Relaxed structures: amorphous Zr43Sc29Ta18Y10 oxide

A learned potential made each cell by melting and quenching, and DFT then relaxed it at 0 K.

A cell of the glass, with its volume free (O66Sc10Ta6Y4Zr15), relaxed in r2SCAN+rVV10:
101
Lattice="10.9756 0 0 0 10.9756 0 0 0 10.9756" pbc="T T T"
Y 1.249 9.007 0.06
Y 2.107 5.492 0.204
O 0.469 6.959 0.182
O 3.661 3.921 0.453
Zr 4.22 1.953 0.613
O 10.969 0.141 0.66
O 3.285 9.776 0.693
O 0.59 2.929 0.842
O 8.214 10.246 0.798
O 9.523 5.15 0.862
O 6.201 2.652 1.008
O 5.75 8.537 1.299
O 2.423 1.341 1.463
O 8.85 7.653 1.642
O 5.941 5.164 1.807
O 2.609 7.497 2.023
Ta 3.993 8.793 2.063
O 0.29 9.088 2.081
Zr 9.361 9.632 2.315
O 2.107 4.933 2.455
Zr 1.732 2.975 2.626
Y 6.886 7.042 2.593
O 4.109 2.682 2.775
Sc 9.66 4.927 2.847
Zr 6.075 3.304 2.888
O 10.795 3.331 3.38
Sc 0.909 7.811 3.434
O 3.974 10.007 3.519
O 8.969 0.275 3.551
O 8.047 3.477 3.579
O 4.879 7.407 3.559
O 7.772 8.908 3.597
O 6.055 1.26 3.727
Sc 3.386 5.896 3.658
O 10.638 6.364 3.746
O 8.166 5.95 4.126
Sc 3.982 1.129 4.241
O 2.111 1.956 4.332
Sc 9.577 2.067 4.315
Zr 7.111 10.665 4.433
O 5.805 4.569 4.675
O 2.453 7.384 4.682
O 10.627 8.845 4.727
O 3.183 4.721 5.25
Sc 4.251 8.546 5.231
Zr 9.395 7.245 5.38
Ta 7.637 4.449 5.466
O 10.629 1.156 5.719
O 5.765 9.769 5.741
O 8.927 3.151 5.937
O 4.252 1.995 5.975
O 7.889 0.234 6.139
Sc 2.317 2.974 6.074
O 2.903 9.59 6.213
Zr 10.012 10.247 6.302
O 8.666 8.719 6.522
O 8.214 5.917 6.604
O 10.851 6.495 6.6
Zr 4.71 4.993 6.669
O 4.252 7.046 6.772
Y 1.778 7.623 6.802
O 0.641 3.707 6.997
O 6.585 4.098 7.039
O 0.664 9.528 7.266
O 2.193 1.28 7.429
Sc 10.213 2.253 7.45
Zr 6.419 10.47 7.589
O 3.531 3.813 7.685
Ta 2.363 10.397 7.905
O 9.746 0.331 8.034
O 4.332 10.802 8.045
O 6.283 1.465 8.063
Zr 4.232 1.925 8.125
Ta 0.207 5.203 8.137
O 1.859 6.085 8.34
O 9.416 3.92 8.468
Zr 7.77 5.411 8.644
O 5.626 5.717 8.694
O 2.749 8.641 8.831
Sc 4.435 7.447 8.889
O 9.699 6.298 9.031
O 5.912 8.858 8.972
O 7.629 10.762 9.338
O 0.004 1.984 9.48
O 1.189 10.67 9.555
O 5.107 2.918 9.755
O 2.999 1.544 9.94
O 0.611 4.526 9.871
Zr 6.938 1.91 10.02
Zr 9.646 10.949 10.001
O 7.369 4.019 10.056
O 7.604 6.741 10.337
O 9.911 8.866 10.307
Sc 9.903 3.54 10.543
O 4.076 6.447 10.635
O 8.804 1.788 10.715
Zr 6.552 9.67 10.75
Ta 1.243 1.363 10.787
Zr 5.403 4.828 10.757
O 5.598 0.429 10.914
Ta 9.501 7.037 10.885

A cell of the glass, with its volume free (O67Sc10Ta7Y3Zr15), relaxed in r2SCAN+rVV10:
102
Lattice="10.9723 0 0 0 10.9723 0 0 0 10.9723" pbc="T T T"
O 9.233 8.686 0.054
Zr 3.776 0.053 0.229
O 0.085 1.212 0.217
Zr 7.01 3.173 0.265
Sc 9.904 4.544 0.392
O 8.599 6.173 0.604
O 3.03 7.095 0.737
Y 7.641 10.481 0.824
O 2.916 1.721 0.933
O 5.662 5.816 1.005
O 5.559 0.235 1.212
O 8.994 3.092 1.424
O 0.144 5.86 1.514
O 0.605 8.673 1.541
O 0.684 3.31 1.595
Zr 9.833 7.438 1.57
O 3.6 9.561 1.83
O 6.616 8.667 1.862
O 3.343 4.663 2
O 9.585 10.789 1.975
O 6.222 3.293 2.139
Ta 2.335 8.142 2.076
Zr 10.354 1.727 2.193
Zr 1.483 4.85 2.761
Zr 5.135 5.027 2.832
Sc 5.279 10.068 2.83
O 1.083 0.592 2.967
O 7.274 0.248 3.204
O 9.019 8.128 3.182
O 2.14 6.712 3.338
O 7.438 5.563 3.47
Sc 6.956 7.536 3.498
O 4.992 6.902 3.586
Zr 6.141 2.011 3.725
O 4.613 0.764 3.857
O 2.261 9.054 3.99
O 10.078 2.095 4.125
Zr 8.792 10.119 4.13
O 10.404 4.773 4.175
O 1.735 3.569 4.396
O 4.838 3.655 4.4
Ta 1.331 10.618 4.496
O 7.628 3.167 4.792
Ta 8.595 4.825 4.782
O 4.855 9.383 4.778
O 7.502 8.794 4.972
O 10.668 9.83 5.036
Sc 3.651 7.639 5.069
Ta 0.139 3.044 5.446
O 2.822 0.222 5.491
O 6.262 1.156 5.634
O 8.697 0.245 5.841
O 3.246 5.794 5.788
Ta 4.753 10.949 5.829
Zr 3.378 3.832 5.876
O 0.585 1.198 5.972
O 8.272 6.1 6.124
O 9.55 3.771 6.391
O 5.6 7.096 6.392
Zr 7.822 2.044 6.688
O 4.047 2.078 6.762
O 1.424 3.475 6.899
Zr 7.254 8.007 6.854
O 3.148 8.174 6.99
O 6.132 9.772 7.091
Zr 10.163 10.674 7.265
Sc 2.267 1.055 7.369
O 9.214 8.871 7.43
O 6.938 3.7 7.559
O 3.936 10.706 7.614
Sc 4.165 6.426 7.663
O 1.2 10.268 7.673
O 9.496 1.654 7.809
O 3.908 4.393 7.864
Sc 8.422 5.056 8.131
O 6.642 1.175 8.154
Sc 5.2 2.835 8.43
Y 1.249 4.924 8.612
O 10.254 5.888 8.661
O 7.771 6.937 8.683
Zr 2.411 8.852 8.766
Ta 5.65 10.557 8.807
O 2.579 6.655 9.031
Sc 9.686 7.791 9.054
O 2.034 1.782 9.201
O 9.883 10.762 9.383
O 5.177 6.568 9.47
O 0.51 8.451 9.565
O 4.757 1.079 9.712
Sc 9.545 1.862 9.756
O 4.245 9.432 9.75
O 10.946 3.476 9.927
O 8.39 3.963 9.932
O 6.854 9.55 9.884
O 5.35 3.738 10.261
O 2.386 4.274 10.428
O 1.982 10.214 10.565
O 7.78 1.417 10.73
Zr 4.013 5.528 10.711
Y 6.769 7.341 10.746
Ta 1.636 2.551 10.839
Zr 0.042 10.055 10.899

A cell of the glass, with its volume free (O66Sc10Ta6Y4Zr15), relaxed in r2SCAN+rVV10:
101
Lattice="10.9607 0 0 0 10.9607 0 0 0 10.9607" pbc="T T T"
Sc 4.853 3.327 0.075
O 7.643 8.409 0.124
Zr 1.876 4.738 0.245
Zr 1.714 8.372 0.361
O 1.209 1.836 0.698
Zr 2.621 0.463 0.922
Zr 7.337 1.487 0.924
O 8.374 6.106 1.007
O 10.767 7.788 1.064
O 3.427 4.062 1.339
Sc 10.404 0.718 1.378
O 0.954 10.194 1.417
O 5.943 5.296 1.643
O 5.543 2.195 1.918
O 0.844 5.224 1.857
O 6.63 10.816 1.942
O 8.896 1.988 2.069
Y 7.461 8.915 2.313
O 2.271 8.109 2.401
O 9.423 9.887 2.394
O 3.749 10.811 2.491
Ta 7.637 5.339 2.663
O 5.033 8.419 2.935
Zr 0.013 8.83 2.91
Y 4.519 4.167 3.248
O 9.311 4.515 3.156
O 10.873 1.117 3.427
Zr 5.677 0.617 3.529
O 7.379 6.946 3.533
Ta 3.433 9.15 3.545
Zr 0.29 5.293 3.689
O 6.726 4.113 3.837
O 10.057 7.148 3.785
Zr 9.256 2.563 4.135
O 1.564 9.875 4.095
O 2.368 4.68 4.422
O 6.707 9.744 4.391
O 7.354 1.371 4.49
O 4.752 2.298 4.579
O 0.043 3.575 4.763
O 4.723 5.792 4.81
O 4.196 10.699 4.929
Ta 0.526 0.26 5.008
O 1.085 6.859 4.963
Y 5.932 7.687 4.993
O 10.257 9.511 4.96
O 3.63 8.156 5.219
O 2.018 1.462 5.309
O 9.791 1.121 5.706
Sc 6.618 3.113 5.659
Zr 2.964 6.248 5.655
O 8.478 3.404 5.759
Ta 10.323 7.629 5.781
Y 8.214 10.47 5.752
Sc 1.632 3.427 5.958
Ta 3.886 1.27 6.075
O 8.401 8.161 6.053
O 3.523 3.145 6.754
O 9.688 6.038 6.762
O 5.6 1.187 6.921
O 0.526 10.843 6.914
O 0.541 8.191 7.142
O 1.367 5.223 7.156
O 6.069 7.353 7.234
O 6.307 4.352 7.281
O 0.627 2.719 7.611
Sc 8.017 6.929 7.639
O 3.658 6.302 7.678
O 3.117 0.536 7.814
Sc 10.081 1.264 7.854
O 8.485 10.935 7.936
Sc 4.373 4.376 8.188
Zr 10.568 4.471 8.165
O 2.95 8.612 8.203
Ta 4.738 8.027 8.444
O 9.072 3.074 8.501
Sc 1.549 6.91 8.481
O 5.667 9.709 8.493
Zr 1.441 10.012 8.462
Zr 4.95 0.727 8.93
O 8.789 8.29 8.868
O 5.474 2.654 9.042
Zr 7.25 3.85 9.026
O 0.468 0.622 9.331
O 10.744 6.141 9.328
O 7.997 5.788 9.387
Sc 1.689 2.263 9.46
O 3.095 3.827 9.678
O 0.574 8.587 9.654
Zr 7.849 10.042 9.661
O 5.501 4.988 9.844
O 0.519 3.813 9.95
O 5.042 7.592 10.174
O 6.438 0.447 10.263
O 3.681 1.45 10.456
O 2.268 6.592 10.463
Zr 9.474 7.205 10.522
O 2.722 9.94 10.477
O 8.924 0.239 10.913
Sc 6.456 6.334 10.92
O 7.109 3.245 10.952

A cell of the glass, with its volume free (O66Sc11Ta6Y3Zr15), relaxed in r2SCAN+rVV10:
101
Lattice="10.7906 0 0 0 10.7906 0 0 0 10.7906" pbc="T T T"
O 6.634 5.953 0.172
O 2.275 8.707 0.297
Zr 2.215 5.226 0.422
O 5.202 8.576 0.483
Ta 10.43 2.82 0.617
O 8.814 1.534 0.692
O 6.427 0.348 0.965
Y 8.836 10.207 1.22
Sc 7.808 4.709 1.44
O 0.391 1.227 1.463
O 3.948 1.757 1.453
Sc 5.023 6.704 1.453
O 1.241 3.72 1.636
O 10.542 8.744 1.573
Y 3.714 9.944 1.568
O 1.133 6.399 1.827
O 3.738 4.934 1.903
O 9.556 3.568 2.343
O 7.602 8.661 2.33
O 8.845 6.048 2.594
Zr 5.856 1.437 2.716
O 6.95 3.308 2.737
Sc 2.953 3.318 2.785
O 3.838 7.842 2.813
O 1.987 9.916 2.751
O 6.295 5.904 2.878
Zr 1.216 8.076 3.135
Zr 0.062 5.021 3.173
O 9.312 0.233 3.305
Zr 0.624 0.526 3.285
Ta 7.655 7.29 3.484
O 4.507 0.173 3.642
O 2.209 1.715 3.889
O 4.684 2.813 3.988
O 7.097 0.994 4.121
Sc 8.655 2.313 4.143
O 1.769 4.406 4.134
O 10.78 6.83 4.192
Zr 6.002 4.369 4.263
O 10.632 2.114 4.388
O 6.046 7.95 4.51
O 0.236 9.518 4.476
Ta 4.152 7.437 4.716
O 2.292 7.799 4.926
O 8.626 8.089 4.942
Ta 3.633 1.135 5.141
O 10.087 4.56 5.136
O 4.412 5.572 5.125
Zr 9.115 10.161 5.223
O 7.388 5.858 5.412
O 7.156 3.27 5.511
Zr 0.949 3.196 5.663
Zr 9.669 6.525 5.976
O 2.539 10.673 6.007
O 8.988 1.169 6.104
O 3.017 2.801 6.081
O 4.442 8.329 6.316
O 7.263 9.975 6.251
Sc 1.33 8.921 6.417
O 4.892 0.808 6.525
Zr 6.592 8.224 6.624
Y 6.96 1.293 6.93
Sc 3.556 4.678 6.857
O 10.357 9.806 6.888
O 0.412 7.11 7.05
O 0.558 1.915 7.233
Zr 7.383 4.63 7.16
O 1.486 4.456 7.421
O 8.308 7.732 7.543
O 5.306 3.996 7.621
O 9.263 5.281 7.64
Sc 3.729 10.577 7.923
Zr 10.169 0.515 8.208
O 7.829 2.998 8.178
O 3.838 6.141 8.171
O 2.387 9.098 8.151
O 6.581 6.102 8.359
O 5.541 9.062 8.459
Sc 0.206 5.726 8.621
O 2.98 1.467 8.732
O 8.311 0.567 8.822
Sc 1.543 2.858 8.76
O 5.906 1.001 9.175
Sc 3.326 7.759 9.294
Zr 5.192 5.073 9.491
Sc 8.007 7.167 9.466
O 0.017 1.852 9.737
O 1.582 6.743 9.771
O 10.599 9.803 9.782
O 3.287 3.793 9.922
Zr 7.611 2.18 9.985
O 9.906 6.971 10.02
O 0.607 4.262 10.122
Ta 6.026 9.886 10.134
Zr 4.29 1.928 10.248
O 4.081 10.569 10.231
O 7.715 9.012 10.33
O 5.908 3.292 10.487
O 3.963 6.31 10.639
Ta 0.463 8.311 10.649
O 8.779 3.851 10.679

A cell of the glass, with its volume free (O66Sc10Ta6Y4Zr15), relaxed in r2SCAN+rVV10:
101
Lattice="10.8169 0 0 0 10.8169 0 0 0 10.8169" pbc="T T T"
Sc 4.231 6.351 0.103
Ta 9.92 5.065 0.21
Zr 0.987 7.52 0.403
O 4.885 9.363 0.374
Zr 3.656 0.07 0.467
Zr 0.324 1.382 0.549
O 1.047 5.271 0.503
O 9.103 0.86 0.799
O 3.732 4.411 0.801
O 7.047 2.761 1.016
O 1.744 2.835 1.064
O 9.804 6.759 1.122
O 6.009 6.757 1.191
O 2.839 7.147 1.315
O 8.087 9.232 1.428
O 4.26 1.824 1.515
Zr 6.082 8.822 1.847
O 9.292 4.342 1.936
O 0.868 8.45 2.257
O 3.029 10.468 2.415
Zr 3.02 3.584 2.541
Ta 7.812 3.439 2.581
O 0.2 0.916 2.667
O 6.053 10.689 2.735
Y 8.619 0.087 2.899
Y 9.617 7.515 3.172
Zr 2.507 7.222 3.326
O 4.699 8.058 3.276
O 6.576 4.508 3.382
Sc 5.696 6.321 3.37
Sc 1.205 10.038 3.397
Zr 4.319 0.659 3.546
O 7.262 7.727 3.463
O 3.691 5.432 3.588
O 0.731 6.379 3.705
O 8.388 2.172 3.858
O 4.018 2.631 4.019
O 1.552 3.757 4.035
O 10.083 9.651 4.258
O 9.064 5.734 4.437
O 2.187 8.679 4.677
O 2.253 0.454 4.813
Y 0.626 1.928 4.762
O 7.653 10.218 4.764
Sc 6.243 8.875 4.96
O 4.643 10.106 4.989
Sc 0.11 5.167 5.179
O 5.947 6.841 5.547
Y 3.302 4.178 5.671
O 10.261 3.399 5.96
Zr 7.831 5.945 5.972
Zr 3.019 9.848 6.161
Zr 9.053 10.103 6.17
Sc 8.415 2.459 6.286
O 1.736 5.662 6.262
O 10.231 0.946 6.386
O 7.148 4.049 6.377
O 8.472 8.044 6.415
O 1.958 2.567 6.758
O 7.609 0.702 6.901
O 4.568 2.859 6.948
O 9.623 5.91 7.067
O 5.965 9.031 7.137
O 4.327 0.383 7.191
O 4.347 5.512 7.217
O 3.327 7.983 7.204
Ta 5.145 7.328 7.523
O 0.471 8.168 7.494
O 1.988 0.082 7.725
O 6.832 6.148 7.937
Ta 3.307 1.783 8.02
Zr 0.116 2.524 8.02
Zr 5.786 4.192 8.034
Sc 6.138 0.206 8.098
Zr 1.726 6.535 8.059
Ta 9.509 7.536 8.102
O 8.984 2.799 8.187
O 9.514 9.591 8.24
O 0.979 4.428 8.636
Zr 0.78 9.859 8.971
O 6.44 2.572 9.102
O 3.777 3.416 9.194
O 10.375 0.807 9.413
O 1.723 2.175 9.392
O 5.165 7.419 9.388
O 10.669 6.595 9.458
O 8.23 7.922 9.547
O 4.375 1.027 9.629
O 2.825 5.805 9.587
O 1.96 8.286 9.604
O 7.346 0.238 9.689
Sc 8.265 2.125 9.968
O 5.66 4.884 10.022
O 8.368 4.996 10.025
Sc 6.965 6.417 10.097
Ta 2.128 3.997 10.175
Zr 8.739 9.841 10.392
O 10.252 3.142 10.568
O 10.601 9.18 10.701
O 1.743 10.804 10.747
Sc 5.194 2.937 10.755

A cell of the glass, with its volume free (O67Sc10Ta7Y3Zr15), relaxed in r2SCAN+rVV10:
102
Lattice="10.8496 0 0 0 10.8496 0 0 0 10.8496" pbc="T T T"
O 7.636 7.462 0.029
O 4.573 3.361 0.26
O 0.341 1.079 0.497
O 7.352 4.263 0.722
Zr 9.842 10.315 1.028
O 1.49 3.515 1.059
Sc 0.087 5.038 1.066
O 7.729 9.751 1.093
O 9.905 8.269 1.242
O 4.436 0.852 1.287
Ta 3.034 2.439 1.252
Zr 2.629 7.368 1.258
O 9.687 3.369 1.382
Zr 5.452 4.515 1.853
Zr 5.708 10.167 1.873
O 3.979 6.058 2.02
O 4.038 8.795 1.967
Zr 8.091 7.711 2.082
O 2.074 1.178 2.349
Sc 0.198 2.205 2.36
O 1.432 5.978 2.379
O 1.403 8.648 2.446
O 6.802 6.066 2.539
O 9.553 6.061 2.532
Sc 8.339 4.415 2.612
O 3.738 3.491 2.682
O 10.094 0.462 2.784
Sc 2.712 10.177 2.819
O 6.669 3.288 2.991
O 6.436 8.557 3.055
O 6.979 0.057 3.345
Sc 5.07 7.102 3.546
Sc 0.144 7.16 3.486
O 8.942 8.691 3.727
O 1.187 3.345 3.791
O 4.432 10.707 3.756
Zr 2.68 4.962 3.881
O 9.281 3.38 4.072
O 4.872 5.147 4.227
Y 7.554 1.841 4.411
O 3.092 7.095 4.37
Y 10.628 10.375 4.735
O 0.79 5.59 4.808
Ta 7.29 9.415 4.784
O 2.166 10.106 4.777
Ta 10.847 3.832 5.264
O 5.825 7.882 5.297
O 0.288 8.189 5.341
O 8.553 10.808 5.358
Ta 4.112 0.185 5.592
O 10.497 1.716 5.59
O 5.415 2.014 5.571
Zr 2.285 8.229 5.732
O 3.046 4.172 5.8
O 6.082 10.533 5.93
Zr 5 4.047 5.958
O 6.912 4.922 6.182
O 8.094 8.215 6.223
O 2.889 1.382 6.289
O 9.542 4.948 6.293
O 7.856 2.46 6.603
O 3.781 9.397 6.564
Zr 6.525 6.98 6.947
O 0.767 3.626 6.953
O 10.537 10.132 7.014
Sc 9.848 8.294 7.206
Zr 9.685 1.1 7.312
Ta 8.285 4.232 7.434
Zr 6.268 1.261 7.533
Sc 2.356 2.79 7.587
O 4.965 5.651 7.581
O 2.735 7.56 7.601
O 4.729 2.903 7.901
O 7.905 0.145 7.982
O 4.759 0.1 8.126
O 8.005 6.113 8.287
O 0.74 1.271 8.363
O 0.129 7.051 8.352
O 6.024 8.318 8.39
O 9.335 2.957 8.534
Zr 4.106 8.889 8.653
O 2.703 4.496 8.948
O 6.973 4.02 9.04
Zr 1.906 6.349 8.961
O 8.929 8.713 9.003
Zr 4.739 4.438 9.247
O 6.461 1.383 9.679
Zr 7.431 9.865 9.707
O 2.902 10.155 9.744
Ta 1.284 0.348 9.88
Sc 4.581 0.776 10.08
O 3.301 7.44 10.083
O 2.725 1.771 10.186
Ta 7.499 5.714 10.201
Sc 10.095 7.587 10.171
O 0.32 9.586 10.283
O 8.869 0.438 10.391
Y 8.297 2.545 10.424
O 9.43 5.554 10.542
O 5.593 5.744 10.58
O 5.491 9.809 10.55
O 1.041 6.547 10.815
